Relaxed structures from a DFT study of a free-standing (101) film of 4 cation layers cut from polar orthorhombic (Pca21) HfO2; polar axis c, with 1 × (OH⁻ added on the positive face and H⁺ added on the negative face) per 36 Å² cell

They can include metastable forms, forms that only their symmetry keeps from distorting, and reference structures, such as a clean host or a free molecule. Many lattices were held, and may come from another functional. Learned potentials proposed many of the starting structures, and made any amorphous part.

A film (2 H, 8 Hf and 17 O atoms), relaxed in r2SCAN+rVV10:
27
Lattice="5.0147 0 0 0 7.2581 0 0 0 21.7" pbc="T T F"
H 4.014 1.402 6.993
O 1.773 5.92 7.344
O 4.359 1.048 7.817
O 1.992 2.277 8.084
Hf 1.207 4.279 8.325
Hf 1.228 0.342 8.38
O 4.296 3.891 8.48
O 0.492 6.003 9.484
Hf 3.613 2.259 9.631
O 2.72 0.138 9.854
O 2.223 3.981 10.021
O 0.354 1.327 10.113
Hf 3.738 5.486 10.265
O 4.592 3.852 11.078
Hf 1.361 0.269 11.63
O 2.726 1.992 11.613
O 2.302 5.569 11.883
O 4.566 6.579 11.908
Hf 1.293 3.709 12.157
O 0.439 1.881 12.78
Hf 3.609 1.769 13.444
O 2.322 0.198 13.514
Hf 3.682 5.665 13.51
O 0.367 4.7 13.631
O 2.879 3.623 13.74
O 4.462 0.073 14.65
H 0.416 0.057 14.707

A film (2 H, 8 Hf and 17 O atoms), relaxed in r2SCAN+rVV10:
27
Lattice="5.0147 0 0 0 7.2581 0 0 0 22.5" pbc="T T F"
H 4.648 0.22 6.975
O 0.341 0.331 7.603
O 2.597 5.696 8.914
O 2.263 2.121 9.051
Hf 1.424 0.188 9.213
Hf 1.375 4.045 9.2
O 4.51 3.509 9.322
O 0.4 5.853 10.028
Hf 3.669 2.236 10.682
O 0.371 1.161 10.797
O 2.782 0.175 10.869
O 2.204 3.884 10.941
Hf 3.67 5.498 10.91
O 4.567 3.866 11.899
Hf 1.36 0.263 12.513
O 2.668 2.027 12.577
O 2.271 5.578 12.689
O 4.605 6.516 12.661
Hf 1.255 3.742 13.027
O 0.349 1.88 13.565
Hf 3.687 5.677 14.275
O 2.312 0.198 14.387
Hf 3.579 1.8 14.372
O 0.35 4.691 14.514
O 2.858 3.669 14.616
H 0.429 0.035 15.525
O 4.477 0.068 15.458

A film (2 H, 8 Hf and 17 O atoms), relaxed in r2SCAN+rVV10:
27
Lattice="5.0147 0 0 0 7.2581 0 0 0 22.4" pbc="T T F"
H 4.576 0.056 6.984
O 0.306 0.338 7.51
O 2.601 5.706 8.794
O 2.265 2.127 8.935
Hf 1.427 0.199 9.102
Hf 1.381 4.054 9.086
O 4.513 3.525 9.214
O 0.411 5.862 9.922
Hf 3.675 2.241 10.569
O 0.379 1.171 10.689
O 2.791 0.18 10.758
O 2.211 3.889 10.826
Hf 3.678 5.502 10.798
O 4.573 3.871 11.79
Hf 1.37 0.267 12.401
O 2.677 2.033 12.464
O 4.615 6.52 12.549
O 2.281 5.582 12.576
Hf 1.263 3.747 12.916
O 0.359 1.885 13.455
Hf 3.697 5.681 14.163
O 2.323 0.203 14.273
Hf 3.588 1.805 14.26
O 0.361 4.696 14.404
O 2.867 3.673 14.504
O 4.485 0.072 15.348
H 0.437 0.039 15.416
